Relaxed structures from a DFT study of these cases:
- rutile TiO2 with 1 Al for Ti and 1 V for Ti in 16 formula units; lowest arrangement found, stress-free
- anatase TiO2 with 1 Al for Ti and 1 V for Ti in 16 formula units; lowest arrangement found, stress-free
- α-PbO2-type TiO2 with 1 Al for Ti and 1 V for Ti in 16 formula units; lowest arrangement found, stress-free
- brookite TiO2 with 1 Al for Ti and 1 V for Ti in 16 formula units; lowest arrangement found, stress-free

They can include metastable forms, forms that only their symmetry keeps from distorting, and reference structures, such as a clean host or a free molecule. Many lattices were held, and may come from another functional. Learned potentials proposed many of the starting structures, and made any amorphous part.

A crystal, started in the brookite structure (1 Al, 32 O, 14 Ti and 1 V atoms), loosely relaxed in PBEsol with the lattice free:
48
Lattice="-0.0028 5.413 5.0853 -0.0024 5.4358 -5.1095 -9.135 0.0044 0.0004" pbc="T T T"
Ti -1.128 4.962 -4.422
O -9.048 6.291 -4.152
O -4.447 6.253 -3.48
Ti -5.75 4.935 -3.264
O -2.097 4.835 -2.753
O -2.387 7.593 -2.729
O -6.678 3.345 -2.378
O -7.06 6.087 -2.411
Ti -1.182 3.248 -1.869
V -1.183 8.578 -1.88
Ti -3.388 5.886 -1.809
O -9.038 1.927 -1.633
O -4.666 4.619 -1.604
O -9.084 7.397 -1.621
O -0.076 4.617 -0.961
O -4.451 7.345 -0.984
O -4.47 1.9 -0.945
Ti -5.762 8.66 -0.756
Ti -5.813 3.183 -0.691
Ti -7.911 5.926 -0.709
O -2.049 8.698 -0.315
O -2.471 0.577 -0.192
O -2.089 3.287 -0.192
O -2.465 5.99 -0.17
O -7.019 7.538 0.15
O -7.049 2.142 0.217
O -6.67 4.831 0.163
O -6.661 10.266 0.154
Ti -3.429 2.181 0.659
Ti -1.114 4.832 0.725
Ti -3.432 7.573 0.687
O -4.662 3.514 0.927
O -9.026 6.239 0.906
O -4.642 8.951 0.915
O -4.478 6.225 1.583
O -0.096 8.945 1.558
O -0.092 3.517 1.652
Ti -7.972 7.625 1.811
Al -7.948 2.159 1.864
Ti -5.774 4.867 1.874
O -2.453 7.521 2.334
O -2.08 4.788 2.386
O -6.7 3.314 2.72
O -7.015 6.047 2.72
Ti -3.356 5.92 3.212
O -4.662 4.61 3.466
O -0.086 4.633 4.138
Ti -7.958 5.96 4.381

A crystal, started in the brookite structure (1 Al, 32 O, 14 Ti and 1 V atoms), loosely relaxed in PBEsol with the lattice free:
48
Lattice="-0.0079 5.4278 5.1119 -0.0143 5.4134 -5.0966 -9.1233 0.0186 -0.0057" pbc="T T T"
Ti -1.234 4.909 -4.364
O -9.05 6.256 -4.155
O -4.456 6.182 -3.434
Ti -5.76 4.893 -3.293
O -2.143 4.836 -2.718
O -2.483 7.524 -2.695
O -7.033 6.012 -2.374
O -6.635 3.309 -2.276
Al -3.376 6.011 -1.862
Ti -1.226 3.277 -1.844
Ti -1.128 8.653 -1.824
O -9.046 1.944 -1.611
O -9.032 7.347 -1.588
O -4.627 4.581 -1.527
O -4.559 1.946 -0.973
O -4.483 7.291 -0.954
O -0.109 4.624 -0.925
V -5.593 3.314 -0.79
Ti -7.926 5.96 -0.711
Ti -5.719 8.611 -0.705
O -2.504 0.631 -0.184
O -2.132 3.303 -0.17
O -2.484 6.018 -0.216
O -2.121 8.75 -0.158
O -7.002 2.179 0.163
O -6.655 4.83 0.17
O -7.035 7.545 0.209
O -6.678 10.275 0.204
Ti -1.236 4.932 0.656
Ti -3.383 7.592 0.692
Ti -3.383 2.171 0.781
O -4.696 3.495 0.922
O -9.06 6.265 0.954
O -4.684 8.908 0.958
O -0.102 3.529 1.617
O -4.477 6.214 1.62
O -0.108 8.97 1.627
Ti -7.93 2.232 1.784
Ti -8.026 7.601 1.848
Ti -5.784 4.911 1.861
O -2.126 4.824 2.363
O -2.481 7.536 2.381
O -6.665 3.32 2.739
O -7.042 6.04 2.732
Ti -3.365 5.905 3.221
O -4.663 4.618 3.506
O -0.103 4.65 4.166
Ti -7.962 6.008 4.416

A crystal, started in the brookite structure (1 Al, 32 O, 14 Ti and 1 V atoms), loosely relaxed in PBEsol with the lattice free:
48
Lattice="-0.0166 5.4175 5.0879 0.0021 5.4347 -5.1062 -9.1318 0.0121 0.0167" pbc="T T T"
Ti -1.138 4.941 -4.408
O -8.979 6.266 -4.139
O -4.547 6.258 -3.525
V -5.747 5.059 -3.209
O -2.067 4.868 -2.741
O -2.456 7.546 -2.745
O -6.607 3.361 -2.386
O -6.944 5.994 -2.328
Ti -1.037 3.364 -1.828
Ti -3.324 5.996 -1.809
Ti -1.134 8.64 -1.83
O -4.642 4.671 -1.666
O -8.983 1.935 -1.598
O -8.972 7.328 -1.61
O -4.423 1.96 -0.934
O -0.026 4.653 -0.944
O -4.44 7.369 -0.946
Ti -5.743 3.293 -0.695
Ti -5.672 8.694 -0.677
Al -7.909 6.036 -0.647
O -2.425 0.63 -0.156
O -2.06 3.36 -0.182
O -2.429 6.046 -0.185
O -2.062 8.752 -0.193
O -6.995 7.555 0.144
O -6.982 2.148 0.194
O -6.643 4.875 0.174
O -6.617 10.305 0.301
Ti -3.324 2.278 0.642
Ti -1.108 4.958 0.722
Ti -3.366 7.677 0.777
O -4.621 3.566 0.942
O -8.969 6.26 0.936
O -4.63 8.995 0.971
O -0.052 3.528 1.608
O -4.436 6.256 1.601
O -0.049 8.971 1.589
Ti -5.738 4.931 1.823
Ti -7.895 7.654 1.819
Ti -7.931 2.253 1.872
O -2.056 4.834 2.379
O -2.42 7.569 2.373
O -6.63 3.335 2.745
O -6.979 6.063 2.752
Ti -3.353 5.969 3.238
O -4.636 4.664 3.515
O -0.043 4.62 4.151
Ti -7.957 6.018 4.381

A crystal, started in the brookite structure (1 Al, 32 O, 14 Ti and 1 V atoms), relaxed in PBEsol with the lattice free:
48
Lattice="-0.007 5.4436 5.121 0.0037 5.4074 -5.0826 -9.1324 0.0027 0.0095" pbc="T T T"
Ti -1.24 4.883 -4.348
O -9.079 6.225 -4.143
O -4.536 6.197 -3.454
Ti -5.764 4.883 -3.194
O -2.166 4.821 -2.711
O -2.531 7.53 -2.688
O -7.101 5.968 -2.336
O -6.684 3.25 -2.229
Ti -1.196 3.24 -1.801
Ti -1.243 8.664 -1.809
Ti -3.438 5.908 -1.741
O -9.083 1.895 -1.558
O -9.093 7.338 -1.587
O -4.721 4.585 -1.531
O -4.618 1.918 -0.96
O -0.185 4.621 -0.892
O -4.525 7.312 -0.898
V -5.82 3.124 -0.708
Ti -7.989 5.894 -0.681
Ti -5.786 8.642 -0.632
O -2.545 0.614 -0.179
O -2.174 3.325 -0.127
O -2.498 6.012 -0.134
O -2.168 8.756 -0.147
O -7.026 2.151 0.189
O -6.722 4.788 0.194
O -7.094 7.507 0.229
O -6.723 10.243 0.246
Ti -3.418 2.199 0.747
Al -1.252 4.831 0.681
Ti -3.42 7.578 0.757
O -4.741 3.496 0.924
O -0.013 6.213 0.979
O -4.727 8.91 1.01
O -0.158 3.542 1.603
O -4.522 6.21 1.645
O -0.156 8.953 1.666
Ti -8.135 7.464 1.821
Ti -8.065 2.232 1.891
Ti -5.802 4.873 1.874
O -2.147 4.822 2.346
O -2.529 7.545 2.431
O -6.724 3.292 2.762
O -7.098 5.997 2.757
Ti -3.368 5.876 3.224
O -4.71 4.601 3.516
O -0.148 4.622 4.179
Ti -8.011 5.913 4.437

A crystal, started in the brookite structure (1 Al, 32 O, 14 Ti and 1 V atoms), loosely relaxed in r2SCAN+rVV10 with the lattice free:
48
Lattice="-0.0065 5.4442 5.1237 0.0043 5.4062 -5.0834 -9.1275 0.0019 0.0096" pbc="T T T"
Ti -1.237 4.883 -4.348
O -9.077 6.227 -4.146
O -4.536 6.202 -3.452
Ti -5.761 4.885 -3.195
O -2.169 4.811 -2.711
O -2.525 7.521 -2.688
O -7.093 5.975 -2.335
O -6.687 3.254 -2.227
Ti -1.201 3.239 -1.793
Ti -1.239 8.666 -1.813
Ti -3.431 5.907 -1.736
O -9.086 1.886 -1.562
O -9.092 7.332 -1.591
O -4.715 4.579 -1.534
O -4.622 1.916 -0.96
O -0.186 4.614 -0.884
O -4.525 7.304 -0.892
V -5.817 3.122 -0.712
Ti -7.991 5.89 -0.679
Ti -5.785 8.637 -0.63
O -2.54 0.621 -0.181
O -2.174 3.335 -0.122
O -2.486 6.013 -0.132
O -2.17 8.761 -0.149
O -7.019 2.143 0.187
O -6.725 4.779 0.196
O -7.087 7.5 0.232
O -6.722 10.235 0.249
Ti -3.414 2.199 0.749
Al -1.248 4.834 0.684
Ti -3.414 7.582 0.759
O -4.736 3.497 0.922
O -0.016 6.214 0.978
O -4.719 8.913 1.01
O -0.155 3.549 1.604
O -4.519 6.211 1.648
O -0.15 8.958 1.673
Ti -8.132 7.467 1.824
Ti -8.058 2.233 1.889
Ti -5.797 4.873 1.871
O -2.146 4.82 2.34
O -2.526 7.541 2.435
O -6.725 3.298 2.765
O -7.089 6.002 2.76
Ti -3.364 5.873 3.225
O -4.702 4.595 3.515
O -0.143 4.617 4.185
Ti -8.004 5.912 4.437

A crystal, started in the brookite structure (1 Al, 32 O, 14 Ti and 1 V atoms), loosely relaxed in LDA with the lattice free:
48
Lattice="-0.0075 5.3946 5.0795 0.0026 5.3595 -5.0422 -9.0587 0.0041 0.009" pbc="T T T"
Ti -1.228 4.832 -4.316
O -9.008 6.172 -4.106
O -4.499 6.139 -3.426
Ti -5.729 4.83 -3.171
O -2.154 4.772 -2.686
O -2.51 7.456 -2.662
O -7.046 5.918 -2.323
O -6.638 3.218 -2.223
Ti -1.198 3.217 -1.782
Ti -1.23 8.594 -1.798
Ti -3.41 5.86 -1.73
O -9.019 7.274 -1.57
O -9.008 1.882 -1.542
O -4.69 4.538 -1.512
O -4.575 1.896 -0.956
O -0.187 4.581 -0.888
O -4.488 7.245 -0.894
V -5.763 3.109 -0.707
Ti -7.934 5.854 -0.673
Ti -5.741 8.572 -0.63
O -2.523 0.608 -0.173
O -2.158 3.295 -0.123
O -2.475 5.957 -0.13
O -2.153 8.678 -0.145
O -6.97 2.132 0.183
O -6.668 4.742 0.184
O -7.036 7.442 0.224
O -6.67 10.152 0.24
Ti -3.392 2.165 0.744
Al -1.241 4.789 0.68
Ti -3.393 7.507 0.748
O -4.706 3.461 0.916
O -0.01 6.157 0.974
O -4.691 8.83 1.005
O -0.158 3.511 1.587
O -4.487 6.154 1.628
O -0.153 8.877 1.65
Ti -8.061 7.41 1.813
Ti -7.996 2.205 1.868
Ti -5.76 4.825 1.853
O -2.132 4.78 2.329
O -2.509 7.477 2.415
O -6.668 3.262 2.735
O -7.038 5.945 2.733
Ti -3.346 5.831 3.202
O -4.674 4.56 3.491
O -0.147 4.583 4.144
Ti -7.946 5.877 4.398
